Relaxed structures from a DFT study of a free-standing (100) film of 6 cation layers cut from rock salt (Fm-3m) AlN; bare

They can include metastable forms, forms that only their symmetry keeps from distorting, and reference structures, such as a clean host or a free molecule. Many lattices were held, and may come from another functional. Learned potentials proposed many of the starting structures, and made any amorphous part.

A film (6 Al and 6 N atoms), relaxed in r2SCAN+rVV10:
12
Lattice="2.8496 0 0 0 2.8496 0 0 0 24.2" pbc="T T F"
N 0.011 0.005 7.022
Al 1.436 1.43 7.092
Al 0.011 0.005 9.072
N 1.436 1.43 9.083
N 0.011 0.005 11.092
Al 1.435 1.43 11.094
Al 0.01 0.005 13.106
N 1.435 1.43 13.108
N 0.01 0.005 15.117
Al 1.435 1.429 15.128
Al 0.01 0.004 17.108
N 1.435 1.429 17.178
